Relaxed structures: Fm-3m K2PdCl6(100) on Pna21 BeSiN2(010)

1 cell of K2PdCl6(100) on 2 of BeSiN2(010), with [01-1] along [101]; the film is strained by +3.3% and −2.9% in the plane and +0.4% along its normal. The learned potential PET-MAD placed the film on the substrate, for up to three pairs of terminations. DFT then relaxed up to 6 Å on each side of the interface, with the rest of the substrate held and the rest of the film rigid, and the same atoms of each slab alone.

The interface (24 Be, 30 Cl, 10 K, 48 N, 5 Pd and 24 Si atoms), relaxed in r2SCAN+rVV10:
141
Lattice="4.6722 4.9695 0 -4.6722 4.9695 0 0 0 56" pbc="T T F"
N -1.684 2.101 7.082
N -4.053 5.425 7.147
N 0.619 5.425 7.147
N -1.684 7.07 7.082
Be -0.122 1.942 7.291
Si -2.417 5.641 7.336
Si 2.255 5.641 7.336
Be -0.122 6.911 7.291
Be -2.321 2.931 8.436
Be 2.351 2.931 8.436
N 0.571 2.904 8.527
Si 0.01 4.538 8.489
N -1.736 4.565 8.478
N 2.936 4.565 8.478
N 0.571 7.874 8.527
Si 0.01 9.508 8.489
N -4.112 5.381 9.937
N 0.56 5.381 9.937
N -1.741 2.089 9.975
Si 0.004 2.058 9.962
Be -2.338 5.383 9.996
Be 2.334 5.383 9.996
Si 0.004 7.027 9.962
N -1.741 7.059 9.975
Si -2.333 2.907 11.383
N 0.593 2.878 11.368
Si 2.339 2.907 11.383
N -1.772 4.547 11.401
N 2.9 4.547 11.401
Be 0.001 4.559 11.384
N 0.593 7.847 11.368
Be 0.002 9.529 11.384
N -1.772 2.062 12.799
Be 0.001 2.075 12.816
N -4.082 5.363 12.834
Si -2.333 5.391 12.817
N 0.59 5.363 12.834
Si 2.339 5.391 12.817
N -1.772 7.032 12.799
Be 0.002 7.044 12.816
N -1.746 4.576 14.235
N 2.926 4.576 14.235
Be -2.335 2.895 14.253
N 0.564 2.907 14.27
Be 2.338 2.895 14.253
Si 0.003 4.548 14.252
N 0.564 7.876 14.27
Si 0.003 9.517 14.252
N -1.746 2.091 15.703
Si 0.003 2.063 15.686
N -4.108 5.392 15.668
Be -2.335 5.38 15.685
N 0.564 5.392 15.668
Be 2.338 5.38 15.685
Si 0.003 7.032 15.686
N -1.746 7.06 15.703
Si -2.333 2.907 17.122
N 0.59 2.878 17.105
Si 2.339 2.907 17.122
N -1.772 4.547 17.139
N 2.9 4.547 17.139
Be 0.001 4.559 17.123
N 0.59 7.848 17.105
Be 0.002 9.529 17.123
N -1.772 2.062 18.538
N -1.774 7.034 18.546
Be 0.004 2.076 18.558
N -4.08 5.364 18.561
Si -2.331 5.393 18.558
N 0.589 5.365 18.572
Si 2.338 5.388 18.559
Be -0.003 7.04 18.558
Be -2.342 2.894 19.956
N 0.56 2.899 20.006
Be 2.331 2.905 20.005
Si 0.005 4.544 19.987
N -1.747 4.576 19.973
N 2.925 4.574 19.969
N 0.551 7.863 20.008
Si -0.002 9.514 19.965
N -4.098 5.396 21.393
N 0.567 5.388 21.424
N -1.733 2.071 21.454
Si 0.024 2.069 21.462
Be -2.326 5.423 21.498
Be 2.345 5.383 21.52
Si -0.011 7.015 21.46
N -1.754 7.054 21.52
Be -0.165 9.386 22.539
Si -2.415 3.138 22.59
Be -0.109 4.423 22.674
N 0.601 2.934 22.818
Si 2.283 3.071 22.837
N 0.619 7.927 22.785
N -1.694 4.572 22.87
N 2.977 4.577 22.861
Cl -1.783 6.936 24.752
K -4.241 4.939 25.252
Cl 2.46 4.88 26.845
Cl 0.247 2.509 26.948
Pd -2.107 7.546 27.097
Cl 0.21 7.633 27.315
Cl -2.045 5.233 27.438
Cl 2.402 2.834 29.389
Cl -2.028 2.598 29.637
K -4.456 5.137 29.58
K 0.268 5.201 29.551
Pd -2.063 2.621 31.959
Cl 0.252 2.599 31.96
Cl -2.043 4.951 31.959
Cl 2.593 5.263 31.959
Cl 0.294 7.604 31.959
Cl -2.063 2.621 34.281
K -4.401 5.104 34.374
K 0.271 5.104 34.377
Cl -2.061 7.591 34.469
Cl 0.294 2.634 36.791
Cl 2.629 4.951 36.79
Cl -2.079 5.263 36.79
Pd -2.063 7.59 36.79
Cl 0.252 7.569 36.792
Cl -2.063 7.591 39.112
K -4.401 5.104 39.209
K 0.272 5.104 39.205
Cl -2.061 2.622 39.3
Pd -2.063 2.621 41.622
Cl 0.252 2.599 41.623
Cl -2.043 4.951 41.622
Cl 2.593 5.263 41.621
Cl 0.294 7.604 41.622
Cl -2.067 2.622 43.948
K -4.402 5.104 44.005
K 0.271 5.109 44.078
Cl -2.06 7.595 44.204
Cl 0.284 2.589 46.501
Cl 2.57 4.945 46.472
Cl -2.023 5.265 46.478
Pd -2.065 7.591 46.522
Cl 0.259 7.623 46.518
K -4.405 5.113 48.411
Cl -2.073 7.59 48.864

The strained slab of Fm-3m K2PdCl6(100) alone (30 Cl, 10 K and 5 Pd atoms), relaxed in r2SCAN+rVV10:
45
Lattice="4.6722 4.9695 0 -4.6722 4.9695 0 0 0 38.4" pbc="T T F"
Cl -2.074 7.607 7.144
K -4.405 5.125 7.594
Cl 0.286 2.562 9.531
Cl 2.533 4.958 9.535
Cl -1.984 5.273 9.521
Pd -2.062 7.6 9.485
Cl 0.263 7.669 9.507
Cl -2.051 7.594 11.808
K 0.274 5.111 11.911
Cl -2.065 2.63 12.046
K -4.397 5.114 11.969
Pd -2.062 2.629 14.368
Cl 0.254 2.607 14.37
Cl -2.042 4.958 14.368
Cl 2.594 5.27 14.368
Cl 0.295 7.611 14.369
Cl -2.062 2.629 16.69
K -4.399 5.112 16.783
K 0.273 5.112 16.787
Cl -2.06 7.599 16.878
Cl 0.295 2.642 19.201
Cl 2.63 4.958 19.2
Cl -2.078 5.27 19.2
Pd -2.062 7.598 19.2
Cl 0.253 7.576 19.201
Cl -2.062 7.599 21.522
K -4.4 5.112 21.618
K 0.273 5.112 21.615
Cl -2.06 2.63 21.71
Pd -2.062 2.629 24.032
Cl 0.254 2.607 24.033
Cl -2.042 4.958 24.031
Cl 2.594 5.27 24.031
Cl 0.295 7.611 24.032
Cl -2.066 2.63 26.357
K -4.401 5.111 26.415
K 0.272 5.117 26.488
Cl -2.058 7.602 26.613
Cl 0.286 2.597 28.91
Cl 2.571 4.952 28.881
Cl -2.022 5.273 28.888
Pd -2.063 7.598 28.932
Cl 0.26 7.631 28.928
K -4.404 5.121 30.821
Cl -2.072 7.597 31.274

The interface (24 Be, 30 Cl, 10 K, 48 N, 5 Pd and 24 Si atoms), relaxed in r2SCAN+rVV10:
141
Lattice="4.6722 4.9695 0 -4.6722 4.9695 0 0 0 56" pbc="T T F"
N 0.585 2.895 7.088
N 0.585 7.865 7.088
N -1.701 4.52 7.154
N 2.971 4.52 7.154
Si -2.487 3.055 7.316
Si 2.185 3.055 7.316
Be -0.096 4.339 7.309
Be -0.096 9.309 7.309
Be 0.004 2.042 8.427
Be 0.004 7.011 8.427
N -1.753 2.042 8.476
N -4.078 5.344 8.528
N 0.595 5.344 8.528
Si -2.332 5.393 8.499
Si 2.341 5.393 8.499
N -1.753 7.012 8.476
N -1.748 4.585 9.945
N 2.925 4.585 9.945
Be -2.342 2.905 10.001
N 0.569 2.905 9.98
Be 2.33 2.905 10.001
Si 0.003 4.543 9.97
N 0.569 7.874 9.98
Si 0.003 9.512 9.97
N -1.746 2.091 11.404
Si 0.003 2.063 11.386
N -4.108 5.394 11.373
Be -2.335 5.38 11.385
N 0.564 5.394 11.373
Be 2.338 5.38 11.385
Si 0.003 7.032 11.386
N -1.746 7.06 11.404
Si -2.333 2.907 12.822
N 0.59 2.878 12.805
Si 2.339 2.907 12.822
N -1.772 4.547 12.84
N 2.9 4.547 12.84
Be 0.001 4.559 12.823
N 0.59 7.848 12.805
Be 0.002 9.529 12.823
N -1.772 2.062 14.238
N -1.772 7.032 14.238
Be 0.001 2.075 14.255
N -4.082 5.363 14.273
Si -2.333 5.391 14.256
N 0.59 5.363 14.273
Si 2.339 5.391 14.256
Be 0.002 7.044 14.255
Be -2.335 2.895 15.692
N 0.564 2.907 15.709
Be 2.338 2.895 15.692
Si 0.003 4.548 15.691
N -1.746 4.576 15.674
N 2.926 4.576 15.674
N 0.564 7.876 15.709
Si 0.003 9.517 15.691
N -1.746 2.091 17.142
Si 0.003 2.063 17.125
N -4.108 5.392 17.108
Be -2.335 5.38 17.124
N 0.564 5.392 17.108
Be 2.338 5.38 17.124
Si 0.003 7.032 17.125
N -1.746 7.06 17.142
N 0.591 2.878 18.545
Si -2.335 2.909 18.563
Si 2.342 2.904 18.564
N -1.771 4.548 18.575
N 2.902 4.545 18.563
Be -0.002 4.561 18.564
N 0.588 7.848 18.552
Be 0.003 9.524 18.561
N -1.77 2.066 19.971
Be -0.007 2.066 19.958
N -4.085 5.352 20.008
Si -2.331 5.396 19.987
N 0.585 5.362 20.005
Si 2.336 5.395 19.963
N -1.769 7.036 19.975
Be -0.003 7.036 20.008
N -1.748 4.593 21.431
N 2.927 4.589 21.402
Be -2.351 2.946 21.537
N 0.587 2.949 21.463
Be 2.351 2.915 21.52
Si 0.003 4.579 21.469
N 0.571 7.887 21.531
Si 0.006 9.508 21.459
Be 2.215 5.627 22.528
Si -0.132 1.938 22.619
Be -2.431 5.604 22.654
N -4.052 5.432 22.809
N 0.637 5.423 22.82
N -1.736 2.06 22.855
N -1.758 7.039 22.858
Si -0.103 6.956 22.866
Cl 0.65 7.888 24.759
K 2.766 4.961 25.243
Cl 0.109 5.026 26.864
Cl -2.103 7.409 26.943
Pd 0.212 7.332 27.12
Cl -4.389 4.676 27.435
Cl 2.528 7.228 27.367
Cl 0.025 7.086 29.407
Cl 0.304 2.342 29.642
K -2.084 4.701 29.57
K 2.54 4.772 29.597
Cl -2.049 2.296 31.968
Pd 0.266 2.318 31.966
Cl 0.246 4.647 31.966
Cl -4.39 4.959 31.966
Cl -2.091 7.301 31.967
Cl 0.266 2.318 34.288
K -2.068 4.801 34.385
K 2.603 4.801 34.381
Cl 0.264 7.288 34.476
Cl -2.091 2.331 36.798
Cl 0.282 4.959 36.798
Cl -2.049 7.265 36.8
Pd 0.266 7.287 36.798
Cl 0.246 9.617 36.798
Cl 0.266 7.288 39.12
K -2.069 4.801 39.213
K 2.604 4.801 39.216
Cl 0.264 2.319 39.308
Cl -2.049 2.296 41.631
Pd 0.266 2.318 41.63
Cl 0.246 4.647 41.629
Cl -4.39 4.959 41.629
Cl -2.091 7.301 41.63
Cl 0.27 2.319 43.955
K 2.605 4.8 44.012
K -2.068 4.806 44.086
Cl 0.263 7.291 44.211
Cl -2.081 2.286 46.508
Cl 0.226 4.962 46.486
Cl -2.056 7.32 46.525
Pd 0.268 7.287 46.53
Cl 0.305 9.611 46.479
K 2.608 4.81 48.419
Cl 0.276 7.286 48.872
